Relaxed structures from a DFT study of interstitial H in amorphous InGaZnO4 (cooled at 270 K/ps)

They can include metastable forms and reference structures, such as a clean host or a free molecule. Learned potentials proposed many of the starting structures, and made any amorphous part.

A periodic cell (Ga24HIn24O96Zn24, charge +1), relaxed in HSE06:
169
Lattice="12.9558 0 0 0 12.9558 0 0 0 12.9558" pbc="T T T"
O 4.534 4.457 0.157
O 9.479 6.798 0.328
Ga 10.189 5.119 0.396
Zn 4.574 11.898 0.408
O 10.578 1.406 0.601
Zn 4.463 2.065 0.636
Zn 7.614 3.458 0.72
Ga 1.92 10.783 0.824
Ga 5.255 6.054 0.916
O 6.019 10.602 0.968
O 7.894 12.821 1.092
Zn 12.313 0.098 1.248
O 11.757 4.567 1.212
O 2.548 1.459 1.257
O 3.716 7.028 1.314
O 9.342 3.834 1.379
O 9.771 9.716 1.407
O 1.857 4.169 1.53
In 0.477 5.751 1.458
O 12.262 7.669 1.511
O 0.449 11.401 1.628
O 4.91 0.331 1.721
O 6.185 2.602 1.774
Ga 10.919 2.852 1.829
Zn 9.847 7.829 1.845
O 12.584 1.884 2.019
In 11.765 10.234 2.011
O 3.268 10.371 1.996
Zn 9.063 11.488 2.046
Ga 1.297 2.515 2.133
Ga 6.631 0.781 2.166
O 6.197 5.469 2.387
O 10.857 12.131 2.416
H 3.429 4.016 2.523
Zn 3.776 8.462 2.564
Ga 6.103 10.327 2.828
Zn 3.342 0.693 2.999
O 5.682 8.582 2.986
Ga 5.802 3.829 3.144
O 7.796 10.81 3.323
O 3.924 4.069 3.366
O 0.985 6.274 3.426
O 10.248 7.106 3.502
O 10.398 2.409 3.559
Zn 10.775 0.543 3.725
Zn 6.214 6.91 3.75
In 12.287 7.457 3.782
O 12.395 9.511 3.823
Ga 3.218 10.84 3.828
O 7.187 0.679 3.895
O 1.679 2.114 3.914
O 5.006 11.386 3.921
Zn 2.717 5.728 4.072
O 2.261 12.339 4.099
O 4.437 1.639 4.426
O 3.038 9.096 4.353
O 7.044 3.502 4.46
O 4.435 6.554 4.712
Ga 7.971 1.916 5.03
O 7.559 6.644 5.04
Ga 8.339 11.21 4.993
Ga 3.035 2.705 5.054
O 9.447 12.72 5.124
Zn 11.157 3.082 5.166
In 5.498 0.01 5.285
In 9.349 7.661 5.29
In 1.078 0.474 5.411
O 11.977 0.823 5.421
O 9.327 9.76 5.54
O 2.504 4.447 5.625
Ga 4.04 8.199 5.59
In 8.145 4.756 5.702
Zn 12.329 9.632 5.709
O 11.547 7.71 5.843
O 9.307 2.836 5.998
O 12.223 4.309 6.155
O 7.034 11.605 6.232
O 9.796 5.82 6.423
O 5.373 9.188 6.371
Ga 10.787 12.751 6.4
O 6.85 1.407 6.487
O 2.38 1.663 6.463
Zn 4.158 5.603 6.499
Ga 1.027 4.529 6.807
O 3.096 7.197 6.8
O 11.403 11.091 6.822
O 4.266 12.307 6.839
Ga 11.599 6.098 6.859
O 0.821 9.495 6.981
O 0.418 6.205 7.386
O 8.438 8.121 7.483
Ga 6.611 8.387 7.528
O 0.915 12.545 7.515
O 7.415 4.586 7.601
In 9.76 9.822 7.581
O 4.848 4.319 7.677
In 7.737 12.774 7.739
O 9.802 0.521 7.844
Zn 10.301 2.456 7.949
In 1.574 7.884 7.925
In 4.74 10.641 7.926
In 6.231 2.665 8.042
In 2.985 0.501 8.113
O 5.58 6.987 8.094
Zn 8.838 6.165 8.22
O 1.764 3.751 8.263
In 12.942 10.685 8.41
O 12.153 2.128 8.63
O 10.749 6.414 8.81
O 3.354 9.338 8.813
O 11.323 9.292 8.795
Ga 0.043 0.554 8.854
O 4.341 1.958 8.925
Ga 6.267 5.404 8.9
O 6.339 9.636 8.898
O 8.784 11.167 8.906
O 9.688 3.8 9.122
O 6.959 0.905 9.254
In 3.562 3.954 9.274
O 3.972 12.027 9.537
O 11.902 12.205 9.635
In 4.223 7.605 9.669
O 1.599 1.017 9.785
O 7.696 6.284 9.786
O 2.119 7.099 9.761
In 0.711 3.068 9.931
O 6.49 3.624 9.912
Ga 10.958 7.93 9.917
In 9.901 12.661 9.937
Ga 10.891 4.916 9.951
Zn 7.864 9.74 10.06
O 12.655 4.83 10.154
O 4.754 5.603 10.155
O 0.98 10.493 10.217
In 5.198 0.661 10.447
Ga 0.976 6.036 10.729
In 2.977 10.471 10.657
In 8.436 3.364 10.789
O 2.249 4.428 10.843
O 9.395 8.403 10.798
O 10.091 1.5 10.939
O 12.385 7.354 10.892
Zn 12.66 11.324 11.41
Zn 5.621 4.449 11.518
O 10 4.783 11.535
O 4.183 8.817 11.486
O 3.922 1.693 11.789
In 8.057 6.694 11.764
O 9.039 12.098 11.845
O 0.535 2.543 11.931
O 5.814 12.28 11.855
Zn 11.802 1.658 11.964
O 7.596 9.849 11.97
In 1.933 0.915 12.079
O 7.392 4.733 12.239
O 12.947 0.003 12.326
O 7.74 2.041 12.258
Zn 9.675 9.674 12.358
O 11.63 10.052 12.467
O 2.813 11.799 12.454
Ga 9.104 0.892 12.596
O 1.367 6.418 12.568
In 12.822 8.349 12.583
Ga 7.298 11.589 12.602
Zn 2.612 4.378 12.702
Zn 2.931 7.789 12.688
Zn 5.861 9.045 12.677
O 6.256 7.184 12.79
O 1.679 9.264 12.788

A periodic cell (Ga24HIn24O96Zn24, charge +1), relaxed in r2SCAN:
169
Lattice="12.9558 0 0 0 12.9558 0 0 0 12.9558" pbc="T T T"
O 4.432 4.457 0.172
O 9.319 6.884 0.448
Zn 4.603 11.941 0.377
O 10.597 1.507 0.482
Ga 10.059 5.215 0.495
Zn 4.406 2.159 0.661
Zn 7.537 3.484 0.699
Ga 5.203 6.087 0.847
Ga 1.962 10.769 0.827
O 6.045 10.648 0.954
Zn 12.345 0.065 1.122
O 7.911 12.922 1.058
O 11.649 4.593 1.214
O 2.533 1.457 1.253
O 3.664 7.044 1.287
O 9.238 3.857 1.419
In 0.379 5.79 1.423
O 9.745 9.822 1.414
O 1.641 4.159 1.459
O 12.17 7.739 1.5
O 0.466 11.4 1.583
O 4.902 0.342 1.705
O 6.116 2.648 1.743
Ga 10.857 2.888 1.787
Zn 9.791 7.958 1.91
In 11.769 10.246 1.995
O 3.292 10.331 2.002
Ga 6.613 0.84 2.13
O 12.552 1.79 2.065
Zn 9.103 11.659 2.082
Ga 1.282 2.51 2.151
O 6.102 5.49 2.335
O 10.923 12.204 2.417
Zn 3.771 8.412 2.599
Ga 6.13 10.316 2.802
O 5.711 8.564 2.934
Zn 3.353 0.67 2.977
Ga 5.47 3.907 3.016
O 7.817 10.872 3.298
O 0.945 6.294 3.379
O 10.452 2.415 3.545
O 3.725 3.942 3.46
O 10.205 7.083 3.495
Zn 11.385 0.728 3.551
Zn 6.154 6.882 3.74
O 7.191 0.714 3.843
Zn 2.678 5.56 3.828
In 12.248 7.449 3.798
O 12.377 9.513 3.815
Ga 3.251 10.812 3.837
O 1.637 2.062 3.916
O 5.041 11.351 3.911
O 2.281 12.31 4.059
O 4.469 1.585 4.4
O 3.046 9.074 4.38
O 6.507 3.609 4.555
O 4.353 6.539 4.641
Ga 3.063 2.779 4.919
H 6.085 2.826 4.951
O 7.502 6.543 5.016
Ga 8.297 11.161 5.008
Ga 8.337 1.463 5.055
Zn 11.034 3.234 5.179
In 9.296 7.581 5.301
O 9.337 12.772 5.257
In 5.517 12.94 5.256
In 1.189 0.473 5.438
O 12.061 0.749 5.397
O 9.313 9.727 5.494
O 2.398 4.491 5.6
Ga 4.04 8.139 5.608
In 8.042 4.645 5.671
Zn 12.316 9.643 5.68
O 9.186 2.885 5.774
O 11.487 7.718 5.875
O 12.188 4.348 6.148
Zn 4.03 5.48 6.344
O 5.415 9.148 6.317
O 7.006 11.548 6.267
O 6.922 1.356 6.422
O 2.479 1.731 6.429
O 9.754 5.737 6.406
Ga 10.829 12.785 6.399
Ga 0.988 4.53 6.805
O 11.406 11.092 6.789
O 4.221 12.267 6.75
Ga 11.557 6.088 6.883
O 3.222 7.166 6.943
O 0.837 9.468 6.904
O 0.385 6.208 7.418
O 8.478 8.056 7.465
Ga 6.661 8.405 7.492
In 9.799 9.768 7.529
O 1.013 12.527 7.521
O 4.862 4.35 7.607
O 7.429 4.482 7.632
In 7.781 12.737 7.76
O 9.868 0.5 7.893
In 1.574 7.864 7.9
In 4.779 10.646 7.86
In 6.258 2.629 7.997
In 3.053 0.514 8.07
Zn 8.842 6.035 8.197
O 5.707 7.031 8.178
O 1.758 3.776 8.265
In 0.045 10.65 8.365
O 12.329 2.08 8.685
Zn 10.433 2.177 8.78
O 10.737 6.419 8.796
O 11.332 9.318 8.819
O 3.364 9.371 8.757
Ga 0.182 0.491 8.917
O 4.368 1.967 8.88
Ga 6.218 5.376 8.857
O 6.383 9.673 8.851
O 8.804 11.096 8.881
O 6.992 0.927 9.228
O 9.725 3.843 9.212
In 3.581 3.972 9.225
O 4.055 12.049 9.501
In 4.207 7.627 9.61
O 12 12.137 9.603
O 1.72 0.995 9.83
O 7.78 5.982 9.839
O 2.08 7.163 9.791
O 6.304 3.6 9.919
Ga 10.916 7.942 9.905
In 0.789 3.071 9.975
In 9.993 12.442 9.963
Ga 10.893 5.012 10.055
O 4.715 5.636 10.123
Zn 7.842 9.743 10.066
O 12.644 4.792 10.25
O 1.029 10.446 10.187
In 5.242 0.718 10.444
In 3.033 10.506 10.615
In 8.258 3.719 10.741
Ga 0.969 6.047 10.728
O 10.269 1.397 10.768
O 2.271 4.464 10.842
O 9.328 8.378 10.777
O 12.305 7.316 10.894
Zn 12.726 11.259 11.387
Zn 5.454 4.433 11.515
O 4.183 8.856 11.46
O 9.902 4.999 11.597
O 3.964 1.74 11.792
In 8.005 6.761 11.774
O 9.056 12.152 11.845
O 5.856 12.306 11.835
Zn 11.881 1.661 11.905
O 0.61 2.541 11.987
O 7.618 9.883 11.975
In 1.998 0.893 12.087
O 7.814 2.18 12.123
O 0.019 12.935 12.242
O 7.205 4.826 12.309
Ga 9.136 1 12.447
Zn 9.643 9.654 12.379
O 11.585 10.053 12.396
O 2.85 11.802 12.449
O 1.31 6.479 12.558
In 12.809 8.353 12.557
Ga 7.333 11.633 12.626
Zn 2.505 4.317 12.724
O 6.177 7.259 12.734
Zn 2.918 7.819 12.654
Zn 5.822 9.117 12.669
O 1.663 9.287 12.76

A periodic cell (Ga24HIn24O96Zn24, charge +1), relaxed in HSE06:
169
Lattice="12.9558 0 0 0 12.9558 0 0 0 12.9558" pbc="T T T"
O 4.433 4.481 0.164
O 9.313 6.881 0.447
Zn 4.585 11.939 0.39
O 10.608 1.494 0.474
Ga 10.046 5.212 0.472
Zn 4.399 2.129 0.657
Zn 7.54 3.474 0.681
Ga 5.213 6.103 0.828
Ga 1.928 10.743 0.814
O 6.034 10.651 0.963
Zn 12.312 0.061 1.108
O 7.893 12.918 1.073
O 2.531 1.445 1.239
O 11.645 4.598 1.17
O 3.691 7.077 1.267
O 9.247 3.846 1.389
In 0.364 5.782 1.411
O 9.908 9.877 1.407
O 1.627 4.155 1.454
O 12.153 7.708 1.499
O 0.377 11.336 1.494
O 4.896 0.343 1.716
O 6.117 2.646 1.739
Ga 10.879 2.905 1.755
Zn 9.941 7.96 1.84
O 12.571 1.78 2.034
O 3.25 10.334 2
Ga 6.602 0.84 2.146
Ga 1.296 2.504 2.136
Zn 9.116 11.698 2.084
O 6.086 5.495 2.323
In 11.766 10.332 2.291
O 10.925 12.26 2.514
Zn 3.789 8.428 2.594
Ga 6.149 10.324 2.806
O 5.722 8.579 2.946
Zn 3.338 0.668 2.988
Ga 5.465 3.913 3.002
O 7.846 10.861 3.296
O 0.932 6.267 3.366
O 10.547 2.521 3.531
O 3.726 3.922 3.463
O 10.242 7.163 3.505
Zn 11.457 0.838 3.578
Zn 6.156 6.881 3.73
Zn 2.674 5.537 3.827
In 12.271 7.41 3.841
Ga 3.256 10.804 3.834
O 7.18 0.712 3.856
O 1.65 2.028 3.898
O 12.528 9.458 3.916
O 5.043 11.349 3.907
O 2.265 12.284 4.056
O 4.463 1.564 4.42
O 3.063 9.074 4.381
O 6.472 3.622 4.559
O 4.352 6.534 4.638
Ga 3.052 2.76 4.916
H 6.047 2.836 4.938
O 7.525 6.533 4.984
Ga 8.307 11.159 5.012
Ga 8.3 1.446 5.097
Zn 10.987 3.355 5.176
In 9.296 7.575 5.298
O 9.331 12.777 5.272
In 5.512 12.928 5.266
O 12.094 0.678 5.411
In 1.209 0.439 5.452
O 9.314 9.721 5.506
O 2.382 4.474 5.595
Ga 4.037 8.129 5.607
O 9.15 2.908 5.711
In 8.009 4.655 5.683
Zn 12.329 9.579 5.779
O 11.487 7.701 5.892
O 12.176 4.394 6.174
Zn 4.008 5.466 6.335
O 5.4 9.138 6.336
O 7.02 11.562 6.261
O 6.91 1.35 6.446
O 2.48 1.709 6.423
O 9.743 5.744 6.414
Ga 10.828 12.763 6.401
Ga 0.981 4.553 6.811
O 11.397 11.071 6.804
O 4.231 12.256 6.763
Ga 11.547 6.108 6.94
O 3.217 7.156 6.932
O 0.87 9.456 6.97
O 0.392 6.225 7.436
O 8.457 8.062 7.454
Ga 6.646 8.421 7.516
In 9.792 9.751 7.539
O 1.035 12.513 7.518
O 4.853 4.358 7.616
O 7.408 4.47 7.629
In 7.78 12.723 7.774
O 9.862 0.489 7.891
In 1.604 7.848 7.932
In 4.762 10.633 7.866
In 6.244 2.622 8.011
In 3.061 0.51 8.066
Zn 8.836 6.072 8.206
O 5.714 7.06 8.247
O 1.758 3.777 8.252
In 0.043 10.644 8.386
O 12.345 2.076 8.681
Zn 10.451 2.163 8.794
O 10.735 6.442 8.816
O 3.395 9.348 8.785
O 11.339 9.281 8.789
O 6.401 9.726 8.834
Ga 0.205 0.494 8.894
O 4.359 1.969 8.876
Ga 6.201 5.37 8.852
O 8.823 11.091 8.881
O 6.952 0.901 9.214
O 9.741 3.83 9.228
In 3.57 3.968 9.217
O 4.053 12.044 9.496
O 12.009 12.152 9.566
In 4.203 7.615 9.666
O 1.731 0.997 9.814
O 7.772 5.946 9.839
O 2.075 7.164 9.823
O 6.297 3.593 9.914
In 0.794 3.076 9.96
Ga 10.919 7.981 9.964
In 10.017 12.412 9.959
Ga 10.895 5.025 10.053
O 4.701 5.622 10.119
Zn 7.842 9.742 10.072
O 12.642 4.784 10.237
O 1.069 10.491 10.17
In 5.224 0.7 10.433
In 3.05 10.512 10.61
In 8.245 3.761 10.716
Ga 0.947 6.045 10.745
O 9.264 8.342 10.744
O 10.3 1.363 10.752
O 2.268 4.451 10.825
O 12.28 7.273 10.948
Zn 12.728 11.268 11.355
Zn 5.457 4.44 11.511
O 4.165 8.867 11.482
O 9.89 5.02 11.581
O 3.964 1.705 11.789
In 8.013 6.756 11.764
O 9.036 12.186 11.829
O 5.834 12.314 11.844
Zn 11.901 1.641 11.89
O 0.618 2.521 11.953
O 7.632 9.924 11.993
O 11.479 9.941 11.955
In 1.998 0.889 12.071
O 7.853 2.207 12.091
O 0.028 12.92 12.239
O 7.205 4.833 12.307
Ga 9.167 1.03 12.39
Zn 9.616 9.714 12.361
O 2.83 11.78 12.458
O 1.328 6.426 12.57
In 12.714 8.397 12.579
Ga 7.318 11.671 12.629
Zn 2.509 4.384 12.723
O 6.192 7.265 12.708
Zn 2.865 7.817 12.656
Zn 5.828 9.121 12.682
O 1.589 9.259 12.774

A periodic cell (Ga24HIn24O96Zn24, charge -1), relaxed in r2SCAN:
169
Lattice="12.9558 0 0 0 12.9558 0 0 0 12.9558" pbc="T T T"
O 4.6 4.48 0.144
Zn 4.602 12.035 0.211
Ga 10.164 5.149 0.373
O 9.42 6.813 0.368
O 10.564 1.372 0.596
Zn 7.523 3.5 0.734
Zn 4.435 2.209 0.773
O 5.941 10.657 0.838
Ga 1.942 10.795 0.817
Ga 5.265 6.049 0.988
O 7.872 12.84 1.023
Zn 12.319 0.089 1.206
O 9.335 3.756 1.222
O 11.729 4.618 1.203
O 2.559 1.458 1.268
In 0.489 5.786 1.41
O 3.692 6.983 1.354
O 9.749 9.709 1.381
O 1.808 4.178 1.459
O 12.279 7.787 1.474
O 0.42 11.379 1.547
O 4.925 0.327 1.637
O 6.19 2.61 1.822
Ga 10.951 2.863 1.779
O 12.616 1.886 1.948
Zn 9.855 7.844 1.866
O 3.173 10.239 2.03
In 11.761 10.187 1.996
Zn 9.056 11.506 1.965
Ga 6.619 0.772 2.183
Ga 1.332 2.543 2.161
O 6.219 5.42 2.433
O 10.854 12.117 2.388
Zn 3.739 8.376 2.662
Ga 6.05 10.332 2.72
O 5.7 8.552 2.849
Zn 3.362 0.599 2.951
O 7.765 10.806 3.199
Ga 5.795 3.786 3.282
O 1.061 6.279 3.369
O 10.47 2.473 3.52
O 10.301 7.077 3.49
Zn 10.831 0.592 3.638
O 4.025 3.952 3.671
Zn 6.211 6.922 3.765
In 12.355 7.446 3.785
O 12.442 9.513 3.822
Ga 3.142 10.806 3.836
O 4.94 11.338 3.842
O 7.187 0.57 3.881
O 1.665 2.18 3.947
Zn 2.821 5.543 3.911
O 2.173 12.318 4.027
O 4.422 1.44 4.372
O 3.007 9.074 4.414
O 7.134 3.335 4.483
O 4.436 6.6 4.679
Ga 8.338 11.279 4.866
Ga 3.166 2.762 4.957
O 7.599 6.573 4.996
O 9.435 12.851 5.028
Ga 8.056 1.675 5.129
Zn 11.265 3.022 5.171
O 12.011 0.9 5.35
In 9.366 7.656 5.281
In 5.455 12.839 5.307
In 1.151 0.559 5.425
O 9.353 9.799 5.393
In 8.229 4.656 5.623
Ga 4.017 8.174 5.649
O 2.502 4.508 5.651
Zn 12.323 9.646 5.698
O 11.579 7.696 5.83
O 9.383 2.776 5.993
O 7.042 11.542 6.093
O 12.268 4.312 6.178
Ga 10.782 12.845 6.341
O 9.82 5.786 6.412
O 5.377 9.177 6.399
O 6.823 1.223 6.519
O 2.501 1.747 6.458
Zn 4.151 5.559 6.467
O 11.371 11.147 6.714
Ga 1.085 4.564 6.835
O 4.044 12.209 6.811
Ga 11.636 6.095 6.859
O 3.087 7.171 6.858
O 0.777 9.528 7.004
O 8.46 8.131 7.397
Ga 6.623 8.261 7.445
O 0.432 6.215 7.474
In 9.672 9.94 7.467
O 0.853 12.644 7.525
O 4.898 4.205 7.639
O 7.488 4.435 7.572
O 9.967 0.618 7.792
O 5.593 6.789 7.756
Zn 10.325 2.523 7.886
In 6.378 2.591 7.973
In 1.59 7.941 7.979
In 4.783 10.623 8.011
In 3.03 0.554 8.147
In 6.992 12.318 8.093
Zn 8.904 6.029 8.198
O 1.838 3.781 8.303
In 12.826 10.783 8.361
O 12.184 2.262 8.702
Ga 6.267 5.349 8.721
O 11.215 9.373 8.722
O 10.796 6.45 8.76
O 3.317 9.325 8.798
Ga 12.934 0.628 8.885
O 8.666 11.089 8.914
O 4.541 1.834 9.019
O 9.763 3.908 9.063
O 6.208 9.05 9.135
O 7.497 1.016 9.349
In 3.665 3.86 9.291
In 4.407 7.666 9.59
O 11.76 12.319 9.637
O 7.689 6.164 9.695
O 3.733 11.877 9.704
O 1.62 1.043 9.792
O 2.214 7.175 9.826
Ga 10.964 7.99 9.835
In 9.627 12.905 9.765
Ga 10.982 4.984 9.932
In 0.772 3.113 9.965
O 6.461 3.448 10.007
O 4.85 5.622 10.039
Zn 7.853 9.586 10.015
O 0.796 10.469 10.191
O 12.721 4.874 10.268
H 4.469 12.141 10.291
Ga 1.07 6.085 10.724
In 2.749 10.232 10.733
In 5.861 1.402 10.827
In 8.53 3.39 10.751
O 12.42 7.439 10.781
O 9.377 8.323 10.773
O 2.353 4.46 10.866
O 10.034 1.687 10.988
Zn 12.471 11.409 11.334
Zn 5.668 4.642 11.5
O 10.008 4.936 11.48
O 4.202 8.765 11.507
O 5.831 12.392 11.617
In 8.096 6.69 11.688
O 8.973 12.204 11.731
Zn 11.806 1.685 11.943
O 4.021 1.857 11.87
O 7.616 9.855 11.945
O 0.572 2.563 11.963
In 1.982 0.921 12.063
O 7.573 2.009 12.2
O 7.461 4.719 12.196
O 12.931 0.036 12.279
Zn 9.641 9.637 12.334
O 11.561 10.066 12.404
In 12.842 8.412 12.499
Ga 7.274 11.622 12.477
O 2.804 11.843 12.461
Ga 9.056 0.93 12.597
O 1.334 6.539 12.554
O 1.745 9.331 12.635
Zn 2.675 4.246 12.716
Zn 2.971 7.762 12.708
Zn 5.866 9.012 12.672
O 6.257 7.135 12.764

A periodic cell (Ga24HIn24O96Zn24, charge -1), relaxed in HSE06:
169
Lattice="12.9558 0 0 0 12.9558 0 0 0 12.9558" pbc="T T T"
O 4.576 4.58 0.05
Zn 4.573 12.073 0.228
Ga 10.122 5.135 0.374
O 9.374 6.795 0.392
O 10.547 1.366 0.554
Zn 7.499 3.494 0.676
Zn 4.381 2.168 0.795
Ga 5.268 6.085 0.938
Ga 1.888 10.746 0.853
O 5.93 10.678 0.866
O 7.851 12.86 1.007
Zn 12.237 0.085 1.136
O 9.311 3.722 1.192
O 11.693 4.608 1.193
O 2.521 1.401 1.277
O 9.961 9.819 1.314
O 0.196 11.181 1.273
In 0.454 5.745 1.395
O 3.734 7.032 1.394
O 1.779 4.143 1.459
O 12.289 7.718 1.457
O 4.933 0.331 1.673
Ga 10.947 2.853 1.748
Zn 10.057 7.884 1.734
O 6.16 2.644 1.806
O 12.601 1.851 1.918
Zn 9.063 11.574 1.952
Ga 1.311 2.511 2.147
O 3.056 10.209 2.117
Ga 6.622 0.817 2.187
O 6.188 5.457 2.394
In 11.715 10.316 2.411
O 10.853 12.207 2.451
Zn 3.764 8.38 2.745
Ga 6.069 10.368 2.745
O 5.716 8.599 2.905
Zn 3.333 0.577 2.975
O 7.8 10.826 3.195
Ga 5.791 3.846 3.251
O 1.07 6.26 3.337
O 10.513 2.549 3.506
O 10.416 7.279 3.457
Zn 10.802 0.68 3.728
O 4.026 3.932 3.664
Zn 6.249 6.932 3.745
In 12.437 7.431 3.827
O 7.276 0.67 3.852
O 1.67 2.16 3.933
Zn 2.826 5.507 3.874
O 12.677 9.493 3.945
Ga 3.126 10.794 3.909
O 4.921 11.345 3.855
O 2.107 12.282 4.031
O 4.404 1.399 4.382
O 7.056 3.488 4.542
O 3.031 9.074 4.523
O 4.417 6.625 4.645
O 7.766 6.549 4.794
Ga 3.166 2.746 4.948
Ga 8.382 11.264 4.881
O 9.547 12.715 5.018
Ga 7.905 1.866 5.129
Zn 11.182 3.152 5.176
In 9.423 7.67 5.238
In 5.448 12.825 5.333
In 1.14 0.572 5.427
O 12.025 0.901 5.398
O 9.394 9.778 5.415
O 2.507 4.519 5.629
Ga 4.071 8.147 5.702
In 8.123 4.763 5.827
O 11.617 7.687 5.839
Zn 12.408 9.567 5.827
O 9.336 2.828 5.955
O 7.057 11.553 6.065
O 12.232 4.398 6.193
O 2.501 1.734 6.444
Zn 4.274 5.52 6.397
Ga 10.811 12.814 6.362
O 6.739 1.222 6.459
O 9.778 5.901 6.535
O 5.395 9.164 6.472
O 11.439 11.119 6.743
Ga 1.079 4.586 6.798
O 4.01 12.186 6.811
Ga 11.639 6.149 6.955
O 3.384 7.161 7.102
O 0.892 9.501 7.084
O 6.157 6.452 7.171
O 0.5 6.266 7.415
Ga 6.609 8.173 7.448
O 8.466 8.252 7.468
In 9.754 9.943 7.49
O 0.874 12.638 7.528
O 4.889 4.144 7.605
O 7.507 4.096 7.671
O 9.944 0.606 7.777
Zn 10.294 2.515 7.897
In 6.281 2.448 8.008
In 1.703 7.896 8.003
In 4.736 10.619 8.028
In 2.992 0.537 8.14
In 6.969 12.153 8.114
O 1.803 3.77 8.248
Zn 8.981 6.475 8.303
In 12.89 10.778 8.384
Ga 6.354 5.28 8.587
O 12.188 2.257 8.678
O 11.303 9.333 8.706
Ga 12.93 0.634 8.865
O 10.888 6.555 8.851
O 3.335 9.337 8.899
O 8.678 11.034 8.926
O 4.467 1.809 9.028
O 9.826 3.882 9.112
In 3.637 3.877 9.205
O 6.189 8.685 9.209
O 7.38 0.885 9.312
O 11.739 12.327 9.573
O 7.747 6.009 9.676
O 3.693 11.907 9.739
In 9.601 12.886 9.735
O 1.599 1.045 9.784
O 4.922 5.697 9.848
In 4.34 7.695 9.784
In 0.772 3.129 9.932
Ga 10.972 5.032 9.95
O 2.183 7.187 9.9
Ga 11.046 8.153 10.04
Zn 7.801 9.487 9.975
O 6.374 3.368 10.057
O 12.725 4.885 10.24
O 0.832 10.536 10.212
H 4.45 12.163 10.291
In 8.476 3.465 10.683
O 9.287 8.254 10.715
In 5.816 1.394 10.848
O 2.399 4.395 10.798
Ga 1.003 6.122 10.782
In 2.743 10.285 10.794
O 9.991 1.656 10.937
O 12.421 7.381 10.99
Zn 12.408 11.431 11.273
Zn 5.631 4.69 11.402
O 9.985 4.958 11.488
O 4.15 8.819 11.612
O 5.794 12.393 11.63
In 8.098 6.672 11.667
O 11.363 9.845 11.697
O 8.954 12.198 11.728
Zn 11.77 1.686 11.868
O 4 1.752 11.917
O 0.532 2.549 11.912
O 7.576 9.893 11.919
In 1.946 0.931 12.043
O 12.889 0.029 12.234
O 7.57 2.021 12.156
O 7.42 4.735 12.16
Zn 9.541 9.769 12.268
Ga 9.043 0.954 12.538
Ga 7.239 11.655 12.476
O 2.758 11.813 12.529
O 1.485 6.331 12.592
In 12.72 8.583 12.599
Zn 2.641 4.41 12.697
O 6.257 7.164 12.709
Zn 5.859 9.036 12.712
O 1.683 9.285 12.664
Zn 2.905 7.753 12.783
